Relaxed structures from a DFT study of Cu on Si's site in Si2N2O (Cmc21)

They can include metastable forms, forms that only their symmetry keeps from distorting, and reference structures, such as a clean host or a free molecule. Many lattices were held, and may come from another functional. Learned potentials proposed many of the starting structures, and made any amorphous part.

A supercell with the defect (1 Cu, 64 N, 32 O and 63 Si atoms, charge -2, net moment 1 μB), relaxed in HSE06:
160
Lattice="4.4423 8.2515 -9.7118 -4.4423 -8.2515 -9.7118 -13.327 -2.7505 0" pbc="T T T"
N -1.955 -0.68 -18.67
Si -11.756 -3.57 -16.993
Si -10.444 -0.821 -16.996
Si -7.306 -0.832 -17.001
Si -1.581 -0.822 -16.998
O -13.332 -3.894 -16.769
O -8.881 -1.162 -16.731
N -11.394 -2.05 -16.256
N -6.392 -2.086 -16.236
N -2.492 -2.075 -16.243
N -6.906 0.657 -16.229
N -1.951 0.679 -16.244
Si -10.482 -4.684 -14.557
Si -7.329 -4.669 -14.557
Si -11.767 -1.913 -14.579
Si -6.021 -1.932 -14.564
Si -2.867 -1.927 -14.572
Si -10.436 0.828 -14.565
Si -7.291 0.82 -14.577
Si -1.583 0.833 -14.577
O -8.902 -4.345 -14.344
O -4.443 -1.627 -14.332
O -8.865 1.136 -14.312
O -0.014 1.177 -14.344
N -10.8 -6.234 -13.876
N -11.421 -3.423 -13.856
N -6.408 -3.429 -13.796
N -2.483 -3.43 -13.811
N -10.834 -0.675 -13.82
N -6.921 -0.683 -13.801
N -1.964 -0.673 -13.82
N -6.393 2.076 -13.813
N -2.509 2.069 -13.815
Si -10.476 -6.331 -12.165
Si -11.754 -3.582 -12.152
Si -7.335 -6.312 -12.111
Si -6.027 -3.587 -12.12
Si -2.865 -3.581 -12.137
Si -10.465 -0.837 -12.139
Si -7.304 -0.835 -12.132
Si -1.585 -0.818 -12.147
Si -6.034 1.93 -12.146
Si -2.886 1.921 -12.147
Si -1.569 4.659 -12.146
Si 1.586 4.675 -12.145
O -8.892 -6.692 -11.937
O -4.443 -3.905 -11.914
O -13.348 -3.841 -11.922
O -8.88 -1.146 -11.913
O -4.461 1.627 -11.9
O 0.01 4.348 -11.919
N -10.864 -4.841 -11.565
N -15.274 -7.574 -11.378
N -11.378 -7.602 -11.404
N -11.402 -2.051 -11.403
N -6.361 -2.064 -11.374
N -2.478 -2.079 -11.383
N -10.811 0.693 -11.392
N -6.935 0.678 -11.382
N -2.006 0.667 -11.381
N -6.413 3.428 -11.376
N -2.488 3.418 -11.383
N 1.942 6.188 -11.385
N -6.959 -4.807 -11.343
Cu -10.272 -4.629 -9.785
Si -16.184 -10.171 -9.707
Si -14.872 -7.414 -9.711
Si -11.704 -7.435 -9.709
Si -6.012 -7.418 -9.704
Si -11.805 -1.912 -9.712
Si -5.932 -1.915 -9.71
Si -2.815 -1.895 -9.706
Si -10.453 0.826 -9.713
Si -7.301 0.812 -9.709
Si -1.57 0.858 -9.725
Si -6.022 3.575 -9.711
Si -2.875 3.566 -9.713
Si -1.592 6.305 -9.714
Si 1.565 6.331 -9.712
Si -7.257 -4.618 -9.626
O -0.042 1.345 -9.585
O -13.305 -7.118 -9.488
O -4.431 -7.12 -9.471
O -4.374 -1.489 -9.494
O -8.872 1.14 -9.469
O -4.448 3.909 -9.492
O -0.013 6.629 -9.474
O -8.645 -4.128 -9.065
N -11.442 -9.007 -8.974
N -15.267 -8.923 -8.955
N -10.717 -6.35 -8.953
N -6.136 -3.449 -8.974
N -2.476 -3.416 -8.95
N -10.849 -0.657 -8.962
N -6.909 -0.699 -8.966
N -6.385 2.065 -8.956
N -2.545 2.056 -8.951
N -6.929 4.823 -8.953
N -1.935 4.787 -8.957
N 1.959 4.831 -8.959
N -6.898 -6.18 -8.942
N -11.568 -3.339 -8.93
N -1.868 -0.665 -8.949
Si -10.438 -6.329 -7.326
Si -7.314 -6.308 -7.284
Si -11.768 -3.562 -7.315
Si -5.941 -3.581 -7.279
Si -2.829 -3.561 -7.272
Si -7.311 -0.852 -7.302
Si -10.466 -0.847 -7.299
Si -1.538 -0.805 -7.261
Si -6.03 1.921 -7.277
Si -2.887 1.924 -7.275
Si -1.572 4.662 -7.281
Si 1.582 4.665 -7.289
O -8.883 -1.148 -7.063
O -4.458 1.605 -7.023
O 0.005 4.349 -7.045
O -8.863 -6.611 -6.944
O -13.331 -3.873 -6.895
O -4.381 -3.896 -6.948
N -6.951 0.662 -6.554
N -15.229 -7.556 -6.531
N -10.862 -4.829 -6.541
N -6.87 -4.82 -6.523
N -11.364 -2.064 -6.496
N -6.372 -2.078 -6.537
N -2.487 -2.046 -6.528
N -10.827 0.676 -6.531
N -1.96 0.698 -6.513
N -6.402 3.432 -6.534
N -2.499 3.429 -6.519
Si -10.468 -4.675 -4.892
Si -7.312 -4.675 -4.875
Si -11.752 -1.926 -4.85
Si -6.017 -1.937 -4.861
Si -2.864 -1.916 -4.857
Si -10.457 0.82 -4.86
Si -7.308 0.802 -4.878
Si -1.579 0.845 -4.841
O -8.886 -4.353 -4.646
O -4.442 -1.619 -4.613
O -8.882 1.127 -4.625
O -0.003 1.146 -4.594
N -11.369 -3.432 -4.092
N -6.39 -3.443 -4.102
N -2.472 -3.421 -4.103
N -10.846 -0.673 -4.086
N -6.95 -0.708 -4.116
N -1.964 -0.665 -4.091
N -2.491 2.089 -4.077
Si -11.757 -3.575 -2.43
Si -10.456 -0.828 -2.425
Si -7.311 -0.839 -2.434
Si -1.584 -0.811 -2.423
O -13.335 -3.886 -2.192
O -8.888 -1.173 -2.203
N -11.377 -2.071 -1.667
N -6.394 -2.094 -1.679
N -1.947 0.693 -1.663
